Relaxed structures from a DFT study of the aqueous equilibrium C2H5N4⁺ ⇌ C2H4N4 + H⁺; ligand, in any protonation state: 3-amino-1,2,4-triazole

They can include metastable forms and fragments. Learned potentials proposed many of the starting structures.

A dissolved species (2 C, 5 H and 4 N atoms, charge +1, singlet), relaxed in B3LYP-D4 in a continuum of water:
11
pbc="F F F"
C -0.199 -1.715 -0.191
N -0.823 -0.574 0.259
C 0.031 0.458 0.06
N -0.172 1.735 0.353
N 1.122 -0.095 -0.494
N 0.985 -1.449 -0.653
H -0.66 -2.7 -0.153
H -1.048 2.033 0.772
H 0.545 2.428 0.158
H -1.756 -0.507 0.668
H 1.974 0.386 -0.78

A dissolved species with 12 outer waters (2 C, 29 H, 4 N and 12 O atoms, charge +1, singlet), relaxed in B3LYP-D4 in a continuum of water:
47
pbc="F F F"
C -0.023 -1.644 -2.476
N -0.8 -0.67 -1.913
C 0.011 0.065 -1.114
N -0.352 1.084 -0.333
N 1.232 -0.481 -1.222
N 1.214 -1.551 -2.075
H -0.404 -2.395 -3.165
H -1.281 1.512 -0.468
H 0.391 1.639 0.115
H -1.84 -0.503 -2.052
H 2.123 -0.164 -0.778
O -4.347 1.973 1.746
H -4.74 2.806 2.047
H -3.743 1.69 2.48
O -0.809 -0.371 2.35
H 0.102 -0.149 2.672
H -0.833 0.018 1.457
O 3.672 -1.304 2.104
H 3.428 -2.202 1.749
H 4.481 -1.43 2.622
O 1.915 2.278 1.032
H 2.638 1.762 0.604
H 2.233 3.191 1.094
O -3.017 2.144 -0.605
H -3.508 2.135 0.26
H -3.16 3.025 -0.982
O 3.242 -3.462 -1.687
H 4.096 -3.09 -1.953
H 2.573 -2.774 -1.925
O -2.67 1.081 3.709
H -2.202 1.804 4.154
H -1.96 0.561 3.246
O 3.566 0.369 -0.011
H 4.385 0.415 -0.527
H 3.742 -0.242 0.752
O 1.697 0.403 3.125
H 2.379 -0.239 2.825
H 1.783 1.153 2.496
O 3.005 -3.687 1.036
H 3.089 -3.619 0.05
H 2.077 -3.92 1.195
O -3.426 -0.114 -2.125
H -3.697 0.104 -3.047
H -3.406 0.741 -1.635
O -4.156 0.358 -4.762
H -5.074 0.653 -4.869
H -3.627 1.048 -5.193

A dissolved species with 12 outer waters (2 C, 29 H, 4 N and 12 O atoms, charge +1, singlet), relaxed in B3LYP-D4 in a continuum of water:
47
pbc="F F F"
C -0.894 -2.588 1.612
N -1.573 -1.4 1.573
C -0.7 -0.465 1.124
N -0.948 0.825 0.885
N 0.455 -1.109 0.912
N 0.339 -2.437 1.216
H -1.34 -3.525 1.937
H -1.871 1.208 1.12
H -0.149 1.464 0.737
H -2.577 -1.224 1.841
H 1.336 -0.704 0.508
O 1.344 2.403 0.156
H 1.628 3.263 0.541
H 1.137 2.57 -0.795
O -0.463 -1.927 -2.368
H 0.519 -1.995 -2.242
H -0.634 -2.311 -3.241
O 2.24 -2.036 -1.964
H 2.446 -2.707 -1.278
H 2.411 -1.191 -1.496
O -4.012 1.21 -1.751
H -4.571 0.444 -1.953
H -3.095 0.932 -1.991
O -4.138 -0.741 2.231
H -4.822 -1.264 1.787
H -4.139 0.139 1.774
O -1.322 0.644 -2.085
H -1.228 0.75 -1.118
H -1.019 -0.287 -2.249
O 2.673 0.061 -0.186
H 2.408 0.989 0.024
H 3.387 -0.232 0.424
O 4.358 -1.444 1.388
H 5.28 -1.553 1.111
H 3.894 -2.251 1.062
O 2.779 -3.525 0.389
H 1.888 -3.336 0.773
H 2.949 -4.465 0.547
O 0.7 2.478 -2.531
H -0.046 1.833 -2.484
H 0.314 3.286 -2.901
O -3.762 1.619 0.942
H -3.914 1.513 -0.032
H -4.225 2.431 1.199
O 2.135 4.818 1.274
H 1.735 4.973 2.145
H 3.091 4.864 1.435

A dissolved species with 12 outer waters (2 C, 29 H, 4 N and 12 O atoms, charge +1, singlet), relaxed in B3LYP-D4 in a continuum of water:
47
pbc="F F F"
C -2.295 -1.013 -2.317
N -2.768 -0.585 -1.106
C -1.777 0.144 -0.529
N -1.81 0.743 0.654
N -0.761 0.137 -1.408
N -1.081 -0.589 -2.525
H -2.871 -1.629 -3.003
H -2.629 0.63 1.265
H -0.941 1.152 1.026
H -3.706 -0.783 -0.675
H 0.165 0.613 -1.32
O -4.142 0.382 2.347
H -4.617 1.175 2.639
H -3.987 -0.155 3.163
O 1.252 -2.167 0.433
H 0.343 -2.029 0.126
H 1.821 -1.848 -0.312
O 0.829 1.647 1.493
H 1.11 0.879 2.045
H 1.189 1.435 0.596
O -5.121 -1.033 0.227
H -4.889 -0.512 1.036
H -5.902 -0.598 -0.146
O 1.232 -1.506 -3.893
H 0.369 -1.214 -3.514
H 1.085 -2.421 -4.178
O 1.731 1.201 -1.052
H 2.31 0.43 -1.262
H 2.225 2.038 -1.227
O 5.428 -2.027 -1.866
H 5.525 -2.988 -1.958
H 5.868 -1.664 -2.652
O 2.999 3.626 -1.134
H 2.566 4.296 -1.685
H 2.753 3.857 -0.204
O 2.79 -1.223 -1.635
H 2.318 -1.399 -2.485
H 3.72 -1.524 -1.755
O 1.648 -0.692 2.723
H 1.499 -1.259 1.924
H 1.061 -1.057 3.402
O -3.712 -1.156 4.572
H -3.792 -2.102 4.37
H -2.814 -1.061 4.928
O 2.309 3.967 1.521
H 1.728 4.717 1.723
H 1.742 3.163 1.63
